Relaxed point defects in SrGa2Te4 (I422)

Each is one defect in a periodic cell, named by the atoms that it adds and removes. Nearby atoms may have rearranged, and its site needn't be the most stable one. Unless it was free, the lattice is the bulk crystal's, which may come from another functional.

One Te vacancy (Ga16Sr8Te31, charge +2), loosely relaxed in r2SCAN:
55
Lattice="0 0 -13.4495 -8.3582 8.3582 -6.7247 8.3582 8.3582 -6.7247" pbc="T T T"
Ga 0.017 12.56 -23.531
Te 1.467 11.114 -21.869
Te -1.425 14.005 -21.848
Ga -4.185 8.441 -20.178
Ga 4.214 8.382 -20.166
Ga 0.024 12.557 -20.186
Sr 0.033 8.439 -20.146
Te 5.648 6.944 -18.486
Te -2.749 6.962 -18.534
Te 2.761 9.832 -18.506
Te -5.626 9.884 -18.474
Te -1.414 11.125 -18.49
Te 1.461 14.006 -18.504
Ga -4.2 8.373 -16.832
Ga 4.199 8.398 -16.826
Ga 0.027 12.572 -16.824
Sr 4.092 12.615 -16.803
Sr -4.03 12.506 -16.674
Te -1.505 5.702 -15.23
Te 1.411 2.807 -15.06
Te -5.613 6.931 -15.136
Te 2.755 6.963 -15.13
Te -2.744 9.799 -15.131
Te 5.639 9.871 -15.129
Te 1.47 11.138 -15.14
Te -1.403 14.01 -15.127
Ga -0.7 3.693 -13.892
Sr -0.035 8.509 -13.593
Sr 0.072 16.633 -13.463
Sr -8.324 8.328 -13.374
Ga -4.17 8.34 -13.434
Ga 4.183 8.36 -13.428
Ga 0.034 12.569 -13.443
Te -1.611 2.575 -11.77
Te -2.657 6.915 -11.794
Te 5.601 6.899 -11.766
Te 2.718 9.783 -11.774
Te -1.416 11.126 -11.78
Te 1.465 14.002 -11.758
Te -5.579 9.794 -11.732
Ga -4.097 8.358 -10.089
Ga 4.181 8.366 -10.113
Sr -4.102 12.576 -10.123
Ga -0.496 3.48 -9.643
Te -1.377 5.598 -8.478
Te 2.777 6.938 -8.415
Te -5.583 6.957 -8.41
Te -2.707 9.833 -8.406
Te 5.685 9.828 -8.41
Te 1.524 2.679 -8.314
Ga 0.056 4.229 -6.682
Te -1.41 2.773 -5.048
Te 1.496 5.68 -5.046
Sr -4.213 4.216 -3.443
Ga 0.048 4.236 -3.411

One Te vacancy (Ga16Sr8Te31, charge -2), relaxed in r2SCAN:
55
Lattice="0 0 -13.4495 -8.3582 8.3582 -6.7247 8.3582 8.3582 -6.7247" pbc="T T T"
Te 1.415 11.078 -21.866
Te -1.463 13.956 -21.852
Ga -4.19 8.397 -20.19
Ga -0.016 12.519 -20.168
Te -2.782 6.904 -18.548
Te 5.626 6.928 -18.503
Te -5.617 9.831 -18.466
Te 2.747 9.808 -18.488
Te -1.456 11.086 -18.481
Te 1.446 13.951 -18.493
Ga -4.202 8.311 -16.832
Ga 4.175 8.352 -16.81
Ga -0.006 12.529 -16.81
Ga -0.055 4.2 -16.729
Te -1.654 5.642 -15.267
Te 2.703 6.889 -15.169
Te 1.467 2.864 -15.075
Te -5.654 6.884 -15.134
Te -2.769 9.773 -15.131
Te 5.611 9.756 -15.092
Te 1.444 11.093 -15.135
Te -1.446 13.982 -15.133
Sr -0.08 8.224 -13.671
Ga 4.118 8.326 -13.457
Ga -0.008 12.534 -13.458
Sr -0.023 0.235 -13.418
Ga -4.233 8.34 -13.435
Sr 8.332 8.336 -13.398
Ga 0.246 4.744 -13.213
Te -1.317 2.87 -11.77
Te 5.48 6.788 -11.785
Te -2.711 6.926 -11.802
Te 2.605 9.662 -11.754
Te -1.454 11.083 -11.793
Te 1.41 13.986 -11.769
Te -5.639 9.764 -11.721
Ga 0.563 4.432 -10.324
Sr -3.95 4.163 -10.121
Ga 4.144 8.301 -10.083
Ga -4.143 8.359 -10.081
Ga -0.024 12.522 -10.1
Sr 4.156 12.516 -10.142
Sr 4.037 4.101 -9.867
Te -1.32 5.65 -8.464
Te -5.616 6.93 -8.416
Te 2.705 6.884 -8.374
Te -2.716 9.825 -8.407
Te 5.571 9.793 -8.442
Te 1.456 2.523 -8.276
Ga 0.02 4.127 -6.813
Sr -0.041 8.287 -6.723
Ga 4.167 8.353 -6.729
Te -1.447 2.736 -5.049
Te 1.4 5.581 -5.045
Sr 4.106 4.142 -3.369

One Sr vacancy (Ga16Sr7Te32, charge -2), relaxed in r2SCAN:
55
Lattice="0 0 -13.4495 -8.3582 8.3582 -6.7247 8.3582 8.3582 -6.7247" pbc="T T T"
Te 1.441 11.069 -21.851
Te -1.414 13.965 -21.866
Ga 0.008 12.525 -20.18
Te -2.743 6.923 -18.51
Te 5.624 6.899 -18.486
Te -5.615 9.815 -18.47
Te 2.749 9.79 -18.496
Te -1.432 11.069 -18.519
Te 1.427 13.964 -18.487
Ga 0.04 4.197 -16.796
Sr 4.167 4.194 -16.818
Ga 4.173 8.307 -16.84
Ga -4.156 8.401 -16.84
Sr -4.155 12.522 -16.816
Ga -0.039 12.52 -16.797
Te 1.455 2.741 -15.166
Te -5.605 6.937 -15.15
Te -1.443 13.973 -15.15
Te -1.437 5.614 -15.126
Te 2.721 6.918 -15.119
Te -2.711 9.797 -15.117
Te 5.612 9.774 -15.145
Te 1.443 11.095 -15.141
Ga 0.006 4.116 -13.455
Sr -8.353 8.357 -13.457
Ga -4.17 8.359 -13.456
Sr 0.004 8.356 -13.455
Ga 4.173 8.356 -13.453
Ga 0.013 12.592 -13.455
Te -1.449 2.738 -11.754
Te 1.438 5.616 -11.774
Te -2.711 6.918 -11.8
Te 5.618 6.933 -11.771
Te -5.607 9.777 -11.758
Te 2.721 9.792 -11.783
Te -1.431 11.098 -11.78
Te 1.458 13.974 -11.75
Sr -4.158 4.194 -10.093
Ga -0.045 4.197 -10.114
Ga -4.157 8.311 -10.074
Ga 4.176 8.392 -10.072
Ga 0.044 12.521 -10.114
Sr 4.168 12.52 -10.092
Te 1.421 2.752 -8.426
Te -1.439 5.643 -8.388
Te -5.619 6.907 -8.439
Te 2.747 6.917 -8.411
Te -2.742 9.795 -8.408
Te 5.624 9.807 -8.431
Ga 0.003 4.188 -6.728
Ga -4.247 8.362 -6.733
Sr 0.003 8.356 -6.733
Ga 4.244 8.354 -6.731
Te 1.439 5.643 -5.064
Te -1.418 2.746 -5.039

One Sr vacancy (Ga16Sr7Te32, charge -1, atomic moments summing to 0.6 μB), relaxed in r2SCAN:
55
Lattice="0 0 -13.4495 -8.3582 8.3582 -6.7247 8.3582 8.3582 -6.7247" pbc="T T T"
Te 1.446 11.075 -21.856
Te -1.417 13.956 -21.861
Ga 0.011 12.52 -20.178
Te -2.757 6.924 -18.517
Te 5.641 6.911 -18.482
Te -5.631 9.807 -18.47
Te 2.763 9.793 -18.504
Te -1.436 11.077 -18.508
Te 1.431 13.962 -18.49
Ga 0.036 4.193 -16.802
Ga 4.177 8.316 -16.834
Ga -4.162 8.398 -16.835
Sr -4.168 12.53 -16.819
Ga -0.031 12.527 -16.801
Te 1.448 2.725 -15.167
Te -1.435 13.992 -15.151
Te -1.437 5.599 -15.117
Te -5.6 6.935 -15.148
Te 2.725 6.913 -15.128
Te -2.718 9.802 -15.122
Te 5.609 9.779 -15.141
Te 1.446 11.112 -15.134
Ga 0.002 4.101 -13.454
Sr -8.354 8.356 -13.456
Ga -4.166 8.359 -13.455
Sr 0.004 8.357 -13.458
Ga 4.168 8.356 -13.455
Ga 0.014 12.607 -13.456
Te -1.442 2.719 -11.752
Te 1.437 5.599 -11.783
Te -2.717 6.913 -11.792
Te 5.61 6.927 -11.776
Te -5.602 9.781 -11.759
Te 2.724 9.793 -11.775
Te -1.431 11.113 -11.79
Te 1.451 13.99 -11.747
Sr -4.168 4.182 -10.095
Ga -0.038 4.189 -10.109
Ga -4.161 8.318 -10.078
Ga 4.178 8.385 -10.077
Ga 0.04 12.523 -10.11
Sr 4.176 12.53 -10.094
Te 1.426 2.754 -8.423
Te -1.442 5.636 -8.397
Te -5.634 6.913 -8.438
Te 2.762 6.914 -8.403
Te -2.757 9.797 -8.399
Te 5.637 9.798 -8.432
Ga 0.004 4.192 -6.73
Ga -4.256 8.362 -6.731
Sr 0.004 8.357 -6.734
Ga 4.255 8.353 -6.73
Te 1.445 5.638 -5.059
Te -1.421 2.754 -5.044
Sr 4.179 4.186 -3.373

One Ga vacancy (Ga15Sr8Te32, charge -3), relaxed in r2SCAN:
55
Lattice="0 0 -13.4495 -8.3582 8.3582 -6.7247 8.3582 8.3582 -6.7247" pbc="T T T"
Te 1.44 11.098 -21.858
Te -1.44 13.979 -21.851
Ga 4.149 8.354 -20.16
Ga 0.002 12.537 -20.174
Te -2.727 6.931 -18.509
Te 5.627 6.92 -18.493
Te -5.581 9.839 -18.503
Te 2.703 9.79 -18.451
Te -1.442 11.098 -18.496
Te 1.439 13.979 -18.493
Sr -4.105 4.229 -16.798
Ga 4.186 8.349 -16.796
Ga -4.17 8.37 -16.83
Ga -0.002 12.539 -16.804
Ga -0.002 4.179 -16.61
Te 1.574 2.703 -15.22
Te -1.574 5.639 -15.194
Te -5.655 6.93 -15.172
Te 2.775 6.881 -15.12
Te -2.732 9.803 -15.136
Te 5.629 9.79 -15.118
Te 1.426 11.079 -15.132
Te -1.428 13.998 -15.124
Sr -0.002 8.073 -13.452
Ga -4.211 8.371 -13.468
Ga 0.001 12.538 -13.45
Sr -0.002 0.288 -13.446
Ga 4.199 8.367 -13.437
Te -2.782 6.884 -11.792
Te -5.633 9.794 -11.779
Te 2.735 9.805 -11.758
Te -1.428 11.08 -11.774
Te 1.424 13.999 -11.771
Te -1.577 2.719 -11.7
Te 1.574 5.655 -11.685
Te 5.649 6.928 -11.743
Ga -0.003 4.182 -10.292
Sr -4.109 4.136 -10.1
Sr 4.105 4.227 -10.101
Ga -4.184 8.351 -10.107
Ga 4.174 8.368 -10.071
Ga -0.001 12.538 -10.095
Te 1.399 2.745 -8.445
Te -1.404 5.615 -8.431
Te -5.627 6.92 -8.414
Te 2.727 6.928 -8.394
Te -2.706 9.791 -8.438
Te 5.579 9.836 -8.391
Sr 0 0.061 -6.727
Ga 0.002 4.181 -6.725
Sr 0 8.301 -6.724
Ga -4.157 8.355 -6.74
Te -1.405 2.745 -5.017
Te 1.4 5.618 -5.008
Sr 4.108 4.137 -3.352

One Ga vacancy (Ga15Sr8Te32, charge -2, atomic moments summing to 0.6 μB), relaxed in r2SCAN:
55
Lattice="0 0 -13.4495 -8.3582 8.3582 -6.7247 8.3582 8.3582 -6.7247" pbc="T T T"
Te 1.44 11.097 -21.86
Te -1.439 13.979 -21.852
Ga -4.167 8.368 -20.173
Ga 4.15 8.37 -20.178
Ga 0.002 12.537 -20.175
Te -2.737 6.918 -18.499
Te 5.644 6.963 -18.511
Te -5.587 9.831 -18.48
Te 2.706 9.797 -18.47
Te -1.442 11.099 -18.495
Te 1.437 13.98 -18.491
Sr -4.148 4.205 -16.823
Ga -4.178 8.356 -16.815
Ga 4.18 8.363 -16.81
Ga -0.002 12.538 -16.804
Ga 0.003 4.168 -16.653
Te 1.584 2.772 -15.178
Te -1.571 5.527 -15.113
Te -5.649 6.924 -15.148
Te 2.772 6.887 -15.143
Te -2.711 9.758 -15.121
Te 5.621 9.803 -15.13
Te 1.424 11.077 -15.129
Te -1.429 13.997 -15.123
Sr 0.005 0.25 -13.468
Ga 4.19 8.356 -13.453
Ga 0.001 12.538 -13.45
Sr 0.005 8.111 -13.434
Ga -4.206 8.359 -13.447
Te -1.577 2.828 -11.778
Te -2.777 6.892 -11.761
Te 5.649 6.93 -11.767
Te -5.629 9.806 -11.763
Te 2.718 9.774 -11.777
Te -1.427 11.079 -11.775
Te 1.424 13.999 -11.774
Te 1.581 5.591 -11.726
Ga -0.001 4.196 -10.249
Sr -4.153 4.159 -10.075
Sr 4.143 4.209 -10.083
Ga -4.183 8.365 -10.09
Ga 4.175 8.354 -10.087
Ga 0 12.539 -10.096
Te 1.398 2.741 -8.451
Te -1.411 5.618 -8.427
Te -5.638 6.946 -8.396
Te 2.731 6.917 -8.408
Te -2.707 9.789 -8.413
Te 5.583 9.827 -8.421
Sr 0.002 0.048 -6.726
Ga 0.003 4.18 -6.726
Sr 0.002 8.314 -6.726
Te -1.409 2.744 -5.02
Te 1.399 5.623 -5.007
Sr 4.147 4.155 -3.371

One interstitial Sr atom (Ga16Sr9Te32, charge +2), relaxed in r2SCAN:
57
Lattice="0 0 -13.4495 -8.3582 8.3582 -6.7247 8.3582 8.3582 -6.7247" pbc="T T T"
Te -1.465 13.934 -21.867
Te 1.397 11.023 -21.841
Ga 4.161 8.382 -20.172
Ga -0.059 12.498 -20.167
Sr -0.012 16.687 -20.181
Sr -0.017 8.329 -19.581
Te -2.799 6.835 -18.466
Te 5.599 6.878 -18.548
Te -5.627 9.767 -18.534
Te 2.768 9.814 -18.452
Te -1.506 11.108 -18.458
Te 1.428 13.94 -18.531
Ga -4.242 8.326 -16.821
Ga 4.224 8.322 -16.823
Ga -0.018 12.559 -16.817
Te -1.505 5.545 -15.179
Te 2.768 6.837 -15.185
Te -2.797 9.819 -15.18
Te 1.474 11.102 -15.19
Te 1.425 2.716 -15.108
Te -5.628 6.884 -15.105
Te 5.599 9.769 -15.104
Te -1.46 13.933 -15.091
Sr -0.018 8.327 -14.055
Ga -0.07 4.15 -13.47
Ga 4.162 8.276 -13.471
Ga -4.191 8.379 -13.471
Ga 0.044 12.495 -13.467
Sr -0.014 16.682 -13.46
Te -1.476 2.712 -11.768
Te 1.394 5.624 -11.8
Te -2.715 6.916 -11.81
Te 5.597 6.866 -11.773
Te 2.687 9.732 -11.796
Te -5.622 9.785 -11.762
Te -1.415 11.021 -11.799
Te 1.444 13.934 -11.763
Ga -0.022 4.126 -10.098
Sr -4.167 4.176 -10.096
Sr 4.135 4.177 -10.098
Ga -4.209 8.325 -10.099
Sr -0.015 8.316 -10.094
Ga 4.192 8.325 -10.098
Sr -4.16 12.477 -10.092
Ga -0.011 12.524 -10.092
Sr 4.136 12.475 -10.096
Te 1.441 2.716 -8.435
Te -1.426 5.623 -8.382
Te -5.628 6.871 -8.432
Te 2.689 6.92 -8.392
Te -2.713 9.732 -8.389
Te 5.6 9.782 -8.426
Ga 0.044 4.15 -6.723
Ga -4.192 8.274 -6.724
Te -1.458 2.715 -5.094
Te 1.475 5.547 -5.005
Ga -0.016 4.096 -3.372

One interstitial Ga atom (Ga17Sr8Te32, charge +3), relaxed in r2SCAN:
57
Lattice="0 0 -13.4495 -8.3582 8.3582 -6.7247 8.3582 8.3582 -6.7247" pbc="T T T"
Sr -4.071 12.554 -23.5
Te 1.451 11.097 -21.852
Te -1.41 13.996 -21.862
Ga 0.042 12.571 -20.192
Sr -0.034 16.656 -20.135
Sr 0.041 8.459 -19.967
Te -2.726 6.926 -18.497
Te 5.613 6.901 -18.548
Te -5.591 9.849 -18.508
Te 2.748 9.793 -18.473
Te -1.443 11.169 -18.512
Te 1.463 14.02 -18.487
Ga 0.026 4.235 -16.803
Ga 4.222 8.333 -16.832
Ga -4.16 8.384 -16.839
Sr 4.047 12.451 -16.807
Sr -4.082 12.607 -16.765
Ga -0.01 12.604 -16.821
Te -1.486 5.675 -15.174
Te -2.674 9.884 -15.21
Te 1.449 11.164 -15.154
Te 1.427 2.805 -15.07
Te 2.776 6.907 -15.137
Te -5.546 6.972 -15.069
Te 5.641 9.796 -15.143
Te -1.437 14.012 -15.107
Sr 0.077 8.485 -13.78
Ga -4.251 8.677 -13.56
Ga -0.211 4.139 -13.513
Sr -0.008 16.674 -13.478
Ga 4.171 8.381 -13.449
Ga -0.001 12.559 -13.429
Te -1.593 2.633 -11.848
Te -2.891 6.857 -11.837
Te 5.585 6.925 -11.772
Te 2.686 9.785 -11.794
Te -1.408 11.053 -11.783
Te 1.267 5.564 -11.689
Te -5.643 9.844 -11.695
Te 1.441 13.995 -11.746
Ga -0.728 6.656 -10.4
Ga 4.127 8.363 -10.11
Ga 0.01 12.523 -10.086
Sr 4.138 12.522 -10.118
Ga -0.072 3.673 -10.048
Ga -4.277 8.333 -10.033
Te -2.659 9.684 -8.467
Te 1.587 2.62 -8.39
Te -5.632 6.878 -8.362
Te 2.656 6.941 -8.417
Te 5.6 9.79 -8.446
Te -1.497 5.364 -8.298
Ga -4.159 8.36 -6.731
Ga 4.16 8.367 -6.746
Ga 0.33 4.089 -6.62
Te -1.371 2.795 -5.093
Te 1.538 5.676 -4.985

One interstitial Ga atom (Ga17Sr8Te32, charge +1), relaxed in r2SCAN:
57
Lattice="0 0 -13.4495 -8.3582 8.3582 -6.7247 8.3582 8.3582 -6.7247" pbc="T T T"
Te 1.424 11.063 -21.852
Te -1.447 13.965 -21.864
Ga 4.156 8.394 -20.176
Ga -0.015 12.527 -20.178
Sr -0.005 16.71 -20.179
Sr -0.001 8.374 -19.962
Te -2.749 6.895 -18.483
Te 5.6 6.922 -18.526
Te -5.605 9.804 -18.513
Te 2.74 9.823 -18.473
Te -1.463 11.111 -18.485
Te 1.442 13.971 -18.51
Ga -4.187 8.359 -16.817
Ga 4.19 8.36 -16.816
Ga -0.003 12.551 -16.817
Te -1.469 5.619 -15.155
Te 2.744 6.894 -15.161
Te -2.743 9.825 -15.155
Te 1.463 11.111 -15.158
Te 1.44 2.761 -15.113
Te -5.604 6.922 -15.113
Te 5.605 9.8 -15.112
Te -1.442 13.971 -15.115
Sr -0.001 8.375 -13.668
Ga -0.048 4.198 -13.462
Ga 4.158 8.329 -13.458
Ga -4.162 8.396 -13.458
Ga 0.022 12.526 -13.456
Sr 0.002 16.712 -13.456
Te -1.461 2.742 -11.775
Te 1.411 5.65 -11.769
Te -2.705 6.929 -11.784
Te 5.605 6.901 -11.775
Te -5.613 9.8 -11.755
Te 2.686 9.759 -11.773
Te -1.426 11.066 -11.788
Te 1.443 13.966 -11.761
Ga -0.01 4.146 -10.093
Sr -4.183 4.182 -10.094
Sr 4.182 4.183 -10.088
Ga -0.014 8.087 -10.091
Ga -4.181 8.353 -10.086
Ga 4.183 8.351 -10.098
Sr -4.16 12.525 -10.094
Ga -0.002 12.528 -10.091
Sr 4.159 12.524 -10.092
Te 1.453 2.741 -8.424
Te -1.417 5.65 -8.402
Te -5.61 6.905 -8.415
Te 2.7 6.929 -8.407
Te -2.689 9.763 -8.405
Te 5.606 9.801 -8.422
Ga 0.051 4.194 -6.723
Ga -4.165 8.333 -6.728
Te -1.44 2.759 -5.077
Te 1.466 5.618 -5.023
Ga -0.003 4.173 -3.367

One interstitial Ga atom (Ga17Sr8Te32, charge +2, atomic moments summing to 0.6 μB), loosely relaxed in r2SCAN:
57
Lattice="0 0 -13.4495 -8.3582 8.3582 -6.7247 8.3582 8.3582 -6.7247" pbc="T T T"
Te 1.429 11.075 -21.851
Te -1.437 13.97 -21.871
Ga 4.127 8.389 -20.188
Ga 0.009 12.541 -20.19
Sr -0.018 16.673 -20.171
Sr 0.018 8.408 -19.937
Te 5.579 6.903 -18.555
Te -2.729 6.885 -18.478
Te -5.575 9.803 -18.539
Te 2.725 9.806 -18.463
Te -1.462 11.135 -18.508
Te 1.445 13.987 -18.498
Ga 0.006 4.178 -16.807
Ga 4.195 8.337 -16.824
Ga -4.171 8.359 -16.826
Sr 4.105 12.476 -16.831
Sr -4.155 12.551 -16.81
Ga -0.017 12.563 -16.824
Te -1.481 5.624 -15.167
Te 2.75 6.885 -15.156
Te -2.714 9.839 -15.178
Te 1.443 11.13 -15.155
Te 1.448 2.779 -15.086
Te -5.569 6.933 -15.095
Te 5.614 9.786 -15.128
Te -1.456 13.981 -15.125
Sr 0.032 8.417 -13.719
Ga -0.122 4.17 -13.473
Ga 4.151 8.343 -13.461
Ga -4.159 8.476 -13.481
Sr -0.006 16.689 -13.475
Ga -0.004 12.541 -13.45
Te -1.517 2.674 -11.808
Te -2.746 6.876 -11.795
Te 5.582 6.896 -11.782
Te 2.678 9.754 -11.786
Te -1.424 11.053 -11.796
Te 1.425 13.977 -11.755
Te 1.315 5.614 -11.704
Te -5.618 9.806 -11.743
Ga -0.047 3.952 -10.079
Ga -0.396 7.442 -10.095
Ga -4.246 8.301 -10.091
Ga 4.15 8.342 -10.113
Sr -4.12 12.521 -10.095
Ga -0.004 12.512 -10.091
Sr 4.136 12.505 -10.103
Te -2.633 9.658 -8.479
Te 1.5 2.667 -8.421
Te -1.485 5.467 -8.374
Te -5.621 6.87 -8.392
Te 2.636 6.941 -8.42
Te 5.588 9.779 -8.437
Ga 0.154 4.119 -6.685
Ga -4.133 8.304 -6.739
Te -1.413 2.743 -5.072
Te 1.484 5.619 -5.016

Te in place of one Sr atom (Ga16Sr7Te33, charge +2), relaxed in r2SCAN:
56
Lattice="0 0 -13.4495 -8.3582 8.3582 -6.7247 8.3582 8.3582 -6.7247" pbc="T T T"
Ga -0.069 12.594 -23.519
Sr -4.266 12.376 -23.314
Te 1.518 11.204 -21.91
Te -1.479 13.987 -21.809
Ga -4.261 8.354 -20.167
Ga 0.044 12.574 -20.174
Te 5.421 6.864 -18.595
Te -2.735 6.974 -18.503
Te -5.717 9.737 -18.481
Te 2.677 9.871 -18.496
Te -1.412 11.133 -18.491
Te 1.469 14.007 -18.467
Sr -4.089 4.327 -16.854
Ga -4.166 8.438 -16.819
Ga 4.123 8.482 -16.787
Ga 0.085 12.524 -16.817
Te 1.352 2.584 -15.163
Te 5.65 9.826 -15.156
Te -1.388 5.601 -15.132
Te 2.776 6.94 -15.134
Te -5.567 6.961 -15.127
Te -2.683 9.866 -15.124
Te 1.481 11.097 -15.083
Te -1.521 13.852 -15.061
Ga 0.02 4.087 -13.488
Sr 0.022 8.34 -13.414
Sr -8.314 8.388 -13.44
Ga -4.121 8.392 -13.448
Ga 4.225 8.392 -13.447
Ga -0.012 12.43 -13.391
Te -1.449 2.683 -11.793
Te 1.432 5.572 -11.821
Te -2.703 6.903 -11.788
Te 5.641 6.888 -11.795
Te -5.586 9.785 -11.761
Te 1.21 14.182 -11.841
Te 2.836 9.866 -11.726
Te -1.444 11.05 -11.704
Sr 4.08 4.082 -10.278
Ga -0.005 4.151 -10.101
Ga -4.18 8.298 -10.083
Ga 4.207 8.28 -10.11
Sr -4.151 4.25 -10.031
Te 2.649 6.912 -8.486
Te 1.463 2.743 -8.421
Te -1.41 5.627 -8.408
Te -5.673 6.915 -8.411
Te -2.751 9.751 -8.375
Te 5.714 9.637 -8.301
Sr -0.028 8.379 -6.756
Ga 3.945 8.391 -6.782
Ga 0.073 4.22 -6.734
Te 7.693 7.928 -6.644
Te -1.397 2.797 -5.068
Te 1.543 5.653 -5.043
Ga 0.078 4.178 -3.363

Te in place of one Sr atom (Ga16Sr7Te33, charge +1, atomic moments summing to 0.6 μB), relaxed in r2SCAN:
56
Lattice="0 0 -13.4495 -8.3582 8.3582 -6.7247 8.3582 8.3582 -6.7247" pbc="T T T"
Te 1.409 11.064 -21.898
Te -1.485 13.94 -21.868
Ga 4.252 8.455 -20.244
Ga -0.035 12.493 -20.203
Te -2.796 6.869 -18.552
Te 5.639 6.973 -18.513
Te -5.665 9.732 -18.504
Te 2.764 9.831 -18.537
Te -1.498 11.055 -18.531
Te 1.388 13.934 -18.523
Te 8.348 8.352 -18.427
Ga -4.172 8.304 -16.82
Ga 4.149 8.392 -16.821
Ga -0.074 12.508 -16.84
Sr 4.111 12.547 -16.754
Sr -4.14 4.151 -16.74
Te 1.438 2.667 -15.229
Te 2.714 6.924 -15.176
Te -2.749 9.782 -15.171
Te -1.466 14.037 -15.213
Te -1.41 5.585 -15.123
Te -5.617 6.884 -15.14
Te 5.588 9.821 -15.141
Te 1.386 11.122 -15.129
Ga 0.086 4.105 -13.523
Ga -4.173 8.341 -13.472
Sr -0.013 8.353 -13.502
Ga 4.138 8.373 -13.476
Sr 8.343 8.352 -13.497
Ga -0.104 12.598 -13.517
Te -1.39 2.711 -11.79
Te 1.47 5.593 -11.827
Te -2.739 6.876 -11.806
Te 5.592 6.936 -11.82
Te -5.622 9.767 -11.801
Te 2.709 9.825 -11.79
Te -1.491 11.109 -11.825
Te 1.37 13.986 -11.776
Ga 0.027 4.219 -10.103
Sr 4.177 4.217 -10.09
Ga -4.213 8.293 -10.119
Ga 4.195 8.407 -10.122
Sr -4.205 12.489 -10.094
Ga -0.058 12.488 -10.095
Te -5.733 6.894 -8.494
Te 5.708 9.799 -8.488
Te 1.452 2.761 -8.437
Te -1.443 5.634 -8.443
Te 2.784 6.961 -8.408
Te -2.811 9.743 -8.398
Ga 0.012 4.208 -6.759
Ga -4.29 8.245 -6.796
Sr -0.017 8.351 -6.779
Te -1.419 2.772 -5.081
Te 1.467 5.652 -5.087
Ga 0.043 4.201 -3.398

Te in place of one Sr atom (Ga16Sr7Te33, charge +3, atomic moments summing to 0.6 μB), loosely relaxed in r2SCAN:
56
Lattice="0 0 -13.4495 -8.3582 8.3582 -6.7247 8.3582 8.3582 -6.7247" pbc="T T T"
Te 1.417 11.069 -21.94
Te -1.467 13.953 -21.88
Ga 4.296 8.533 -20.265
Ga -0.013 12.498 -20.226
Te -2.787 6.836 -18.582
Te 2.787 9.879 -18.578
Te 1.413 13.947 -18.561
Te 5.708 7.027 -18.525
Te -5.698 9.701 -18.506
Te -1.483 11.077 -18.541
Ga 4.127 8.417 -16.856
Ga -0.057 12.55 -16.864
Sr -4.108 4.126 -16.768
Ga -4.12 8.294 -16.848
Sr 4.106 12.586 -16.772
Te 1.435 2.589 -15.275
Te -1.416 14.131 -15.254
Te -5.591 6.884 -15.164
Te 2.713 6.941 -15.217
Te -2.714 9.777 -15.206
Te 5.594 9.831 -15.166
Te -1.372 5.536 -15.087
Te 1.375 11.167 -15.112
Ga 0.184 4.064 -13.541
Ga -4.147 8.344 -13.501
Sr -8.354 8.36 -13.458
Sr 0 8.357 -13.488
Ga 4.141 8.378 -13.508
Ga -0.146 12.649 -13.537
Te 1.525 5.574 -11.855
Te 5.59 6.94 -11.857
Te -1.519 11.152 -11.861
Te -1.325 2.653 -11.8
Te -2.726 6.87 -11.821
Te -5.592 9.771 -11.828
Te 2.724 9.839 -11.809
Te 1.339 14.062 -11.78
Te 0.002 0.013 -11.188
Ga 0.061 4.239 -10.128
Ga -4.19 8.3 -10.138
Ga 4.199 8.406 -10.143
Ga -0.062 12.483 -10.126
Sr 4.237 4.254 -10.042
Sr -4.224 12.469 -10.047
Te 1.476 2.768 -8.451
Te -1.419 5.646 -8.483
Te -5.764 6.929 -8.534
Te 5.774 9.784 -8.547
Te 2.823 6.986 -8.375
Te -2.813 9.731 -8.376
Ga 0.021 4.215 -6.782
Ga -4.288 8.2 -6.81
Sr 0.002 8.354 -6.764
Te -1.417 2.769 -5.124
Te 1.482 5.632 -5.086
Ga 0.047 4.163 -3.415

Te in place of one Ga atom (Ga15Sr8Te33, charge +3), relaxed in r2SCAN:
56
Lattice="0 0 -13.4495 -8.3582 8.3582 -6.7247 8.3582 8.3582 -6.7247" pbc="T T T"
Sr -4.086 12.594 -23.581
Te 1.435 11.086 -21.872
Te -1.433 13.987 -21.862
Sr -0.009 8.361 -20.171
Ga 4.147 8.504 -20.219
Ga 0.003 12.537 -20.175
Ga -4.149 8.467 -20.116
Te 5.514 6.931 -18.632
Te -5.65 9.824 -18.461
Te 2.653 9.829 -18.537
Te -1.436 11.088 -18.487
Te 1.432 13.99 -18.481
Te -2.715 6.892 -18.269
Ga 4.076 8.344 -16.902
Sr -4.094 12.483 -16.774
Ga -0.003 12.539 -16.817
Ga -4.28 8.366 -16.731
Sr 4.083 12.584 -16.744
Te -1.453 5.738 -15.441
Te 5.643 9.82 -15.374
Te 2.709 6.889 -15.163
Te -5.705 6.882 -15.091
Te 1.421 11.084 -15.143
Te -1.435 13.98 -15.132
Te -2.849 9.783 -14.998
Te 0.014 4.182 -13.453
Ga 4.207 8.249 -13.509
Sr 8.348 8.356 -13.459
Ga -0.003 12.534 -13.451
Sr 0.001 16.626 -13.461
Ga -4.205 8.198 -13.418
Sr 0.001 8.45 -13.443
Te 2.828 9.785 -11.879
Te 5.689 6.884 -11.841
Te -1.433 11.089 -11.764
Te 1.423 13.984 -11.766
Te -2.72 6.888 -11.735
Te -1.47 2.63 -11.46
Te -5.648 9.848 -11.497
Te 1.461 5.797 -11.389
Ga 4.282 8.357 -10.184
Sr 4.09 12.488 -10.158
Ga -0.002 12.536 -10.085
Ga -4.078 8.356 -9.991
Ga -0.012 4.19 -9.874
Te 2.712 6.868 -8.669
Te 5.641 9.825 -8.445
Te 1.491 2.717 -8.332
Te -1.517 5.643 -8.307
Te -5.53 6.93 -8.294
Te -2.669 9.83 -8.341
Ga 0.001 4.179 -6.728
Te -1.512 2.717 -5.142
Te 1.5 5.641 -5.134
Ga -0.002 4.174 -3.582
Te 1.476 2.559 -2.085
